Relaxed structures: TaNb4Ge3

One point defect at a time was put into TaNb4Ge3: Nb-on-Ge antisite (next to 8 Nb and 2 Ta); Ta-on-Nb antisite; Nb-on-Ta antisite. The perfect cell has 32 atoms. Its lattice was held, and the atoms relaxed.

TaNb4Ge3 (C2/c), relaxed in r2SCAN:
{"group": "C2/c", "cell": {"a": 11.399, "b": 10.164, "c": 5.159, "beta": 116.91}, "sites": [["Ge", "4e", 0, 0, 0.75], ["Ge", "8f", 0.1649, 0.3349, 0.1647], ["Nb", "8f", 0.0761, 0.2229, 0.5761], ["Nb", "8f", 0.2231, 0.0759, 0.2231], ["Ta", "4e", 0, 0.4999, 0.25]]}

TaNb4Ge3 (C2/c), relaxed in PBEsol:
{"group": "C2/c", "cell": {"a": 11.323, "b": 10.097, "c": 5.125, "beta": 116.91}, "sites": [["Ge", "4e", 0, 0.0001, 0.25], ["Ge", "8f", 0.1653, 0.3346, 0.1654], ["Nb", "8f", 0.0761, 0.2229, 0.5763], ["Nb", "8f", 0.2231, 0.076, 0.2231], ["Ta", "4e", 0, 0.4999, 0.75]]}

A neutral Nb-on-Ge antisite (next to 8 Nb and 2 Ta) in TaNb4Ge3 (C2/c), 32-atom cell, relaxed in r2SCAN:
32
Lattice="-5.0822 5.0822 2.5797 5.0822 5.0822 2.5797 0 0 -10.3189" pbc="T T T"
Ge -1.727 3.363 -7.869
Nb 0.751 2.281 -7.704
Nb 2.789 4.297 -7.706
Ta -0.032 5.055 -6.457
Ge 0.007 0.009 -6.449
Ge 5.064 5.096 -6.438
Ge 1.668 3.399 -5.155
Nb -2.838 4.309 -5.159
Ge -1.686 6.759 -5.166
Nb -0.776 2.245 -5.134
Nb 2.796 5.827 -5.11
Nb 0.736 7.889 -5.117
Ta -0.02 5.07 -3.873
Nb 0.768 2.263 -2.616
Nb 2.835 4.317 -2.601
Nb -2.819 5.855 -2.614
Ge 1.671 6.754 -2.589
Nb -0.763 7.913 -2.571
Ge -1.7 3.381 -2.471
Ta 0.006 5.083 -1.283
Nb -0.663 2.265 -0.014
Ge 1.704 3.416 0
Nb -2.828 4.404 -0.008
Nb 2.812 5.835 -0.047
Ge -1.669 6.775 0.004
Nb 0.762 7.88 -0.042
Ta 0.002 5.084 1.296
Ge 0.01 10.144 1.278
Nb -2.802 5.839 2.612
Nb 1.824 6.869 2.59
Nb -0.786 7.887 2.571
Ge -0.014 10.149 3.871

A neutral Nb-on-Ge antisite (next to 8 Nb and 2 Ta) in TaNb4Ge3 (C2/c), 32-atom cell, relaxed in PBEsol:
32
Lattice="-5.0486 5.0486 2.5626 5.0486 5.0486 2.5626 0 0 -10.2504" pbc="T T T"
Ge -1.716 3.34 -7.796
Nb 0.749 2.267 -7.659
Nb 2.77 4.273 -7.661
Ge 0.006 0.008 -6.407
Ta -0.028 5.023 -6.412
Ge 5.029 5.06 -6.396
Nb -0.769 2.235 -5.104
Ge 1.664 3.371 -5.118
Nb -2.815 4.28 -5.127
Nb 2.779 5.79 -5.076
Ge -1.68 6.719 -5.129
Nb 0.732 7.836 -5.082
Ta -0.018 5.037 -3.847
Nb 0.763 2.25 -2.593
Nb 2.813 4.287 -2.58
Nb -2.799 5.816 -2.595
Ge 1.665 6.713 -2.57
Nb -0.761 7.857 -2.554
Ge -1.692 3.355 -2.472
Ta 0.004 5.048 -1.276
Nb -0.67 2.25 -0.011
Ge 1.697 3.388 -0.003
Nb -2.806 4.37 -0.007
Nb 2.794 5.797 -0.045
Ge -1.663 6.735 0
Nb 0.757 7.83 -0.044
Ta 0.001 5.049 1.287
Ge 0.01 10.078 1.27
Nb -2.785 5.802 2.594
Nb 1.804 6.833 2.572
Nb -0.773 7.826 2.554
Ge -0.014 10.08 3.845

A neutral Ta-on-Nb antisite in TaNb4Ge3 (C2/c), 32-atom cell, relaxed in r2SCAN:
32
Lattice="-5.0822 5.0822 2.5797 5.0822 5.0822 2.5797 0 0 -10.3189" pbc="T T T"
Ta 0.765 2.271 -7.739
Ge -1.681 3.406 -7.74
Nb 2.817 4.306 -7.738
Ge 0 0 -6.45
Ta -0.002 5.079 -6.449
Ge 5.081 5.082 -6.449
Nb -0.77 2.268 -5.164
Ge 1.679 3.408 -5.158
Nb -2.818 4.31 -5.159
Nb 2.818 5.857 -5.16
Ge -1.687 6.761 -5.16
Nb 0.767 7.895 -5.159
Ge 0.001 0.001 -3.87
Ta -0.001 5.085 -3.87
Nb 0.774 2.268 -2.581
Ge -1.676 3.406 -2.58
Nb 2.817 4.309 -2.58
Nb -2.818 5.857 -2.584
Ge 1.679 6.758 -2.579
Nb -0.769 7.896 -2.577
Ge 0 0.001 -1.29
Ta 0.001 5.081 -1.29
Nb -0.769 2.269 0.004
Ge 1.682 3.405 -0.003
Nb -2.816 4.309 0
Nb 2.817 5.855 0.001
Ge -1.675 6.757 0.002
Nb 0.773 7.897 0
Ta 0.003 5.076 1.291
Nb -2.818 5.857 2.583
Ge 1.678 6.756 2.581
Nb -0.77 7.896 2.578

A neutral Ta-on-Nb antisite in TaNb4Ge3 (C2/c), 32-atom cell, relaxed in PBEsol:
32
Lattice="-5.0486 5.0486 2.5626 5.0486 5.0486 2.5626 0 0 -10.2504" pbc="T T T"
Ta 0.761 2.257 -7.687
Ge -1.675 3.381 -7.689
Nb 2.798 4.278 -7.688
Ta -0.001 5.045 -6.406
Ge 5.047 5.047 -6.406
Nb -0.765 2.253 -5.129
Ge 1.672 3.381 -5.122
Nb -2.799 4.281 -5.126
Nb 2.799 5.818 -5.124
Ge -1.677 6.719 -5.126
Nb 0.763 7.843 -5.125
Ge 0 0.001 -3.844
Ge 5.048 5.047 -3.843
Ta -0.001 5.051 -3.844
Nb 0.769 2.253 -2.563
Ge -1.669 3.38 -2.563
Nb 2.798 4.28 -2.564
Nb -2.798 5.819 -2.565
Ge 1.672 6.717 -2.562
Nb -0.765 7.844 -2.561
Ge 0.001 0.001 -1.282
Ta 0 5.048 -1.282
Nb -0.765 2.254 0.003
Ge 1.674 3.379 -0.005
Nb -2.797 4.28 -0.001
Nb 2.798 5.816 0.002
Ge -1.668 6.716 0.002
Nb 0.768 7.845 0
Ta 0.003 5.042 1.282
Nb -2.799 5.818 2.567
Ge 1.671 6.716 2.564
Nb -0.765 7.844 2.561

A neutral Nb-on-Ta antisite in TaNb4Ge3 (C2/c), 32-atom cell, relaxed in r2SCAN:
32
Lattice="-5.0822 5.0822 2.5797 5.0822 5.0822 2.5797 0 0 -10.3189" pbc="T T T"
Ge -0.001 0 -9.029
Nb 0.77 2.266 -7.742
Ge -1.681 3.404 -7.742
Nb 2.818 4.309 -7.742
Ge 0 0.001 -6.448
Nb 0 5.082 -6.449
Nb -0.772 2.266 -5.156
Ge 1.68 3.404 -5.158
Nb -2.819 4.308 -5.155
Nb 2.818 5.855 -5.157
Ge -1.681 6.76 -5.157
Nb 0.77 7.898 -5.156
Ge 0 0 -3.87
Ta 0 5.083 -3.879
Nb 0.773 2.266 -2.578
Ge -1.675 3.408 -2.582
Nb 2.818 4.307 -2.578
Nb -2.817 5.856 -2.577
Ge 1.676 6.756 -2.58
Nb -0.771 7.898 -2.578
Ta 0 5.082 -1.29
Nb -0.771 2.266 -0.002
Ge 1.676 3.408 0.001
Nb -2.817 4.309 -0.002
Nb 2.818 5.857 -0.001
Ge -1.675 6.756 0.002
Nb 0.773 7.898 -0.001
Ta 0 5.082 1.3
Nb -2.819 5.857 2.576
Ge 1.68 6.761 2.578
Nb -0.772 7.898 2.576
Ge 0 10.163 3.869

A neutral Nb-on-Ta antisite in TaNb4Ge3 (C2/c), 32-atom cell, relaxed in PBEsol:
32
Lattice="-5.0486 5.0486 2.5626 5.0486 5.0486 2.5626 0 0 -10.2504" pbc="T T T"
Nb 0.766 2.251 -7.69
Ge -1.673 3.378 -7.688
Nb 2.799 4.28 -7.692
Ge 0.001 0.001 -6.406
Nb -0.001 5.049 -6.406
Ge 5.047 5.049 -6.406
Nb -0.768 2.251 -5.122
Ge 1.672 3.378 -5.127
Nb -2.8 4.279 -5.123
Nb 2.799 5.817 -5.121
Ge -1.673 6.719 -5.125
Nb 0.766 7.846 -5.123
Ta 0.001 5.049 -3.855
Ge 0 0 -3.844
Nb 0.769 2.252 -2.562
Ge -1.668 3.381 -2.565
Nb 2.799 4.279 -2.563
Nb -2.798 5.817 -2.56
Ge 1.669 6.715 -2.563
Nb -0.767 7.846 -2.561
Ta -0.001 5.049 -1.281
Nb -0.767 2.251 -0.001
Ge 1.669 3.382 0
Nb -2.798 4.28 -0.003
Nb 2.799 5.819 0
Ge -1.668 6.716 0.003
Nb 0.769 7.846 -0.001
Ge -5.048 5.048 1.28
Ta 0.001 5.048 1.292
Nb -2.8 5.818 2.56
Ge 1.672 6.719 2.564
Nb -0.768 7.846 2.559
